Relaxed structures from a DFT study of CHCHCHCCH adsorbed on Al-terminated RuAl(100)

They can include metastable forms and reference structures, such as a clean host or a free molecule. Learned potentials proposed many of the starting structures, and made any amorphous part.

A slab (Al48C5H4Ru36), relaxed in rev-vdW-DF2 with the first 48 atoms held:
93
Lattice="10.7907 0 0 -4.1503 9.9606 0 0 0 25" pbc="T T F"
Al 0 0 6
Al 4.15 0.83 6
Al 8.3 1.66 6
Al 1.66 2.49 6
Al 5.81 3.32 6
Al -0.83 4.15 6
Al 3.32 4.98 6
Al 7.471 5.81 6
Al 0.83 6.64 6
Al 4.98 7.471 6
Al -1.66 8.3 6
Al 2.49 9.131 6
Ru 2.075 0.415 7.496
Ru 6.225 1.245 7.496
Ru -0.415 2.075 7.496
Ru 3.735 2.905 7.496
Ru 7.886 3.735 7.496
Ru 1.245 4.565 7.496
Ru 5.395 5.395 7.496
Ru -1.245 6.225 7.496
Ru 2.905 7.056 7.496
Ru 7.055 7.886 7.496
Ru 0.415 8.716 7.496
Ru 4.565 9.546 7.496
Al 0 0 8.993
Al 4.15 0.83 8.993
Al 8.3 1.66 8.993
Al 1.66 2.49 8.993
Al 5.81 3.32 8.993
Al -0.83 4.15 8.993
Al 3.32 4.98 8.993
Al 7.471 5.81 8.993
Al 0.83 6.64 8.993
Al 4.98 7.471 8.993
Al -1.66 8.3 8.993
Al 2.49 9.131 8.993
Ru 2.075 0.415 10.489
Ru 6.225 1.245 10.489
Ru -0.415 2.075 10.489
Ru 3.735 2.905 10.489
Ru 7.886 3.735 10.489
Ru 1.245 4.565 10.489
Ru 5.395 5.395 10.489
Ru -1.245 6.225 10.489
Ru 2.905 7.056 10.489
Ru 7.055 7.886 10.489
Ru 0.415 8.716 10.489
Ru 4.565 9.546 10.489
Al 10.764 0.055 11.976
Al 4.144 0.819 11.972
Al 8.307 1.665 11.998
Al 1.657 2.478 11.972
Al 5.822 3.324 11.973
Al -0.832 4.127 11.97
Al 3.331 4.984 11.968
Al 7.472 5.777 11.968
Al 0.837 6.649 11.966
Al 4.929 7.468 11.977
Al -1.616 8.312 11.968
Al 2.492 9.132 12.006
Ru 7.039 7.906 13.336
Ru 2.076 0.377 13.542
Ru 6.222 1.246 13.494
Ru 3.737 2.905 13.516
Ru 1.251 4.558 13.507
Ru 5.437 5.399 13.542
Ru -1.252 6.219 13.464
Ru 2.901 7.064 13.514
Ru -0.417 2.067 13.568
Ru 7.886 3.798 13.584
Ru 0.403 8.708 13.579
Ru 4.566 9.544 13.632
Al 4.157 0.832 14.795
Al 8.282 1.724 14.804
Al 1.668 2.474 14.785
Al 5.812 3.305 14.796
Al -0.817 4.174 14.796
Al 3.331 4.999 14.771
Al 0.822 6.623 14.779
Al 0.082 -0.001 14.882
Al 4.979 7.345 14.875
Al -1.734 8.224 14.863
Al 2.425 9.1 14.935
Al 7.474 5.978 14.985
C 4.003 9.616 16.031
C 5.143 8.778 16.216
H 8.154 0.613 16.643
C -2.822 7.184 16.584
C 6.345 9.192 16.908
H -1.958 6.784 17.147
C -3.311 8.352 17.196
H 10.41 0.121 17.552
H -2.69 8.765 18.005

A slab (Al48C5H4Ru36), relaxed in rev-vdW-DF2 with the first 48 atoms held:
93
Lattice="10.7907 0 0 -4.1503 9.9606 0 0 0 25" pbc="T T F"
Al 0 0 6
Al 4.15 0.83 6
Al 8.3 1.66 6
Al 1.66 2.49 6
Al 5.81 3.32 6
Al -0.83 4.15 6
Al 3.32 4.98 6
Al 7.471 5.81 6
Al 0.83 6.64 6
Al 4.98 7.471 6
Al -1.66 8.3 6
Al 2.49 9.131 6
Ru 2.075 0.415 7.496
Ru 6.225 1.245 7.496
Ru -0.415 2.075 7.496
Ru 3.735 2.905 7.496
Ru 7.886 3.735 7.496
Ru 1.245 4.565 7.496
Ru 5.395 5.395 7.496
Ru -1.245 6.225 7.496
Ru 2.905 7.056 7.496
Ru 7.055 7.886 7.496
Ru 0.415 8.716 7.496
Ru 4.565 9.546 7.496
Al 0 0 8.993
Al 4.15 0.83 8.993
Al 8.3 1.66 8.993
Al 1.66 2.49 8.993
Al 5.81 3.32 8.993
Al -0.83 4.15 8.993
Al 3.32 4.98 8.993
Al 7.471 5.81 8.993
Al 0.83 6.64 8.993
Al 4.98 7.471 8.993
Al -1.66 8.3 8.993
Al 2.49 9.131 8.993
Ru 2.075 0.415 10.489
Ru 6.225 1.245 10.489
Ru -0.415 2.075 10.489
Ru 3.735 2.905 10.489
Ru 7.886 3.735 10.489
Ru 1.245 4.565 10.489
Ru 5.395 5.395 10.489
Ru -1.245 6.225 10.489
Ru 2.905 7.056 10.489
Ru 7.055 7.886 10.489
Ru 0.415 8.716 10.489
Ru 4.565 9.546 10.489
Al 4.151 0.83 11.975
Al 8.282 1.64 11.989
Al 1.684 2.489 11.959
Al 5.82 3.326 11.976
Al -0.836 4.176 11.974
Al 3.321 4.968 11.964
Al 7.471 5.816 11.982
Al 0.815 6.638 11.966
Al 4.989 7.478 11.991
Al -1.662 8.291 11.979
Al 2.495 9.14 11.974
Al 6.633 9.945 11.993
Ru -0.419 2.094 13.419
Ru 2.07 0.416 13.543
Ru 3.745 2.909 13.524
Ru 7.918 3.74 13.52
Ru 1.221 4.554 13.51
Ru 5.388 5.404 13.544
Ru 2.902 7.045 13.468
Ru 7.043 7.906 13.535
Ru 0.406 8.712 13.518
Ru 6.241 1.244 13.553
Ru -1.234 6.194 13.564
Ru 4.551 9.53 13.569
Al 4.155 0.835 14.79
Al 1.633 2.501 14.769
Al 5.839 3.327 14.783
Al 3.287 4.989 14.779
Al 7.475 5.815 14.792
Al 0.854 6.634 14.786
Al -1.676 8.28 14.793
Al 2.456 9.11 14.798
Al 0.043 0.071 14.927
Al 8.316 1.729 14.905
Al 4.997 7.424 14.919
Al -0.818 4.091 15.047
C 4.432 8.988 16.002
C 9.377 0.179 16.319
H 3.468 8.91 16.608
C 8.826 1.343 16.941
C -0.678 3.569 16.972
H 7.877 1.156 17.482
C 9.634 2.444 17.557
H -0.118 4.226 17.661
H 9.798 2.298 18.639
